Relaxed structures from a DFT study of gaseous MgCl(NH2); name: amidochloromagnesium

They can include metastable forms and fragments. An ion may have rearranged or come apart. Learned potentials proposed many of the starting structures.

The neutral form of MgCl(NH2) (1 Cl, 2 H, 1 Mg and 1 N atoms, singlet), relaxed in ωB97X-D3(BJ):
5
pbc="F F F"
Mg 0.881 -0.155 -0.253
Cl 2.948 -0.518 -0.852
N -0.899 0.157 0.26
H -1.725 -0.14 -0.237
H -1.205 0.655 1.083

The cation of MgCl(NH2) (1 Cl, 2 H, 1 Mg and 1 N atoms, charge +1, doublet), relaxed in ωB97X-D3(BJ):
5
pbc="F F F"
Mg 1.022 -0.171 -0.279
Cl 3.044 -0.501 -0.831
N -0.97 0.161 0.264
H -1.8 -0.141 -0.257
H -1.296 0.652 1.103

The anion of MgCl(NH2) (1 Cl, 2 H, 1 Mg and 1 N atoms, charge -1, doublet), relaxed in ωB97X-D3(BJ):
5
pbc="F F F"
Mg 0.841 -0.734 0.586
Cl 1.846 -1.664 -1.286
N -0.602 0.54 0.299
H -0.949 0.833 -0.606
H -1.137 1.026 1.007
